Relaxed surfaces of AlTiPtLi (F-43m)

Miller indices refer to the conventional cell with roughly a = 6.1 Å. A slab's termination, or an adsorbate's site, needn't be the most stable one. Unless it was free, the lattice is the bulk crystal's, which may come from another functional.

A (111) slab (4 Al, 4 Li, 4 Pt and 4 Ti atoms), relaxed in r2SCAN with the first 6 atoms held:
16
Lattice="4.3196 0 0 -2.1598 3.7409 0 0 0 27.9261" pbc="T T F"
Pt 0 0 11.759
Al 0 2.494 12.64
Li 2.16 1.247 13.522
Ti 0 0 14.404
Pt 0 2.494 15.286
Al 2.16 1.247 16.167
Ti 0 2.494 7.429
Pt 2.16 1.247 8.296
Al 0 0 8.99
Li 0 2.494 10.021
Ti 2.16 1.247 10.875
Li 0 0 16.932
Ti 0 2.494 17.968
Pt 2.16 1.247 18.823
Al 0 0 19.432
Li 0 2.494 20.677

A (110) slab (7 Al, 7 Li, 7 Pt and 7 Ti atoms), relaxed in r2SCAN:
28
Lattice="4.3196 0 0 0 6.1089 0 0 0 27.6589" pbc="T T F"
Li 2.16 5.125 6.057
Al 0 0.049 7.376
Ti 0 3.087 7.407
Pt 2.16 1.531 7.521
Ti 2.16 5.985 9.425
Al 2.16 3.037 9.511
Pt 0 4.496 9.546
Li 0 1.473 9.557
Pt 2.16 1.465 11.66
Ti 0 2.992 11.678
Li 2.16 4.54 11.669
Al 0 6.056 11.676
Li 0 1.459 13.829
Al 2.16 2.987 13.829
Pt 0 4.516 13.829
Ti 2.16 6.047 13.829
Pt 2.16 1.465 15.998
Ti 0 2.992 15.981
Li 2.16 4.54 15.989
Al 0 6.056 15.982
Li 0 1.473 18.102
Al 2.16 3.037 18.148
Pt 0 4.496 18.113
Ti 2.16 5.985 18.234
Pt 2.16 1.531 20.138
Al 0 0.049 20.283
Ti 0 3.087 20.252
Li 2.16 5.125 21.602

A (331) slab (8 Al, 8 Li, 8 Pt and 8 Ti atoms), relaxed in r2SCAN with the first 12 atoms held:
32
Lattice="4.3196 0 0 2.1598 9.4144 0 0 0 25.5614" pbc="T T F"
Al 4.32 6.937 10.854
Li 2.16 5.45 11.204
Ti 4.32 3.964 11.554
Pt 2.16 2.477 11.905
Al 4.32 0.991 12.255
Li 4.32 8.919 12.606
Ti 2.16 7.432 12.956
Pt 4.32 5.946 13.306
Al 2.16 4.459 13.657
Li 4.32 2.973 14.007
Ti 2.16 1.486 14.357
Pt 0 0 14.708
Li 4.32 8.024 7.238
Ti 4.32 3 7.449
Pt 2.16 1.558 7.916
Al 4.32 0.091 8.073
Ti 2.16 6.48 8.804
Pt 4.32 4.974 9.138
Al 2.16 3.557 9.401
Li 4.32 1.99 9.875
Ti 2.16 0.401 10.116
Pt 2.16 8.389 10.546
Al 4.32 8.022 15.063
Li 2.16 6.502 15.296
Ti 4.32 4.95 15.821
Pt 2.16 3.499 16.115
Al 4.32 1.986 16.375
Ti 2.16 8.496 17.097
Pt 4.32 6.968 17.31
Al 2.16 5.666 17.666
Li 2.16 1.226 17.807
Li 4.325 3.883 18.344

A (221) slab (11 Al, 11 Li, 11 Pt and 11 Ti atoms), relaxed in r2SCAN with the first 20 atoms held:
44
Lattice="4.3196 0 0 0 12.9589 0 0 0 26.4087" pbc="T T F"
Li 2.16 5.76 10.914
Pt 0 12.239 10.914
Ti 0 4.32 11.423
Al 2.16 10.799 11.423
Pt 2.16 2.88 11.932
Li 0 9.359 11.932
Al 0 1.44 12.441
Ti 2.16 7.919 12.441
Li 2.16 0 12.95
Pt 0 6.479 12.95
Al 2.16 5.04 13.459
Ti 0 11.519 13.459
Li 0 3.6 13.968
Pt 2.16 10.079 13.968
Ti 2.16 2.16 14.477
Al 0 8.639 14.477
Pt 0 0.72 14.986
Li 2.16 7.199 14.986
Ti 0 5.76 15.495
Al 2.16 12.239 15.495
Ti 0 2.918 7.444
Li 2.16 11.487 7.754
Pt 2.16 1.546 8.052
Al 0 0.116 8.365
Ti 2.16 6.516 8.43
Pt 0 5.055 8.934
Al 2.16 3.682 9.328
Ti 0 10.108 9.437
Pt 2.16 8.66 9.926
Li 0 2.179 9.97
Al 0 7.26 10.291
Ti 2.16 0.637 10.367
Li 0 10.823 15.898
Pt 2.16 4.35 15.981
Al 0 2.86 16.421
Ti 2.16 9.358 16.591
Pt 0 7.924 17.041
Al 2.16 6.54 17.314
Ti 0 0.062 17.451
Li 2.16 2.28 17.918
Pt 2.16 11.513 17.857
Li 0 4.929 18.136
Al 0 10.279 18.352
Li 2.16 8.638 19.198
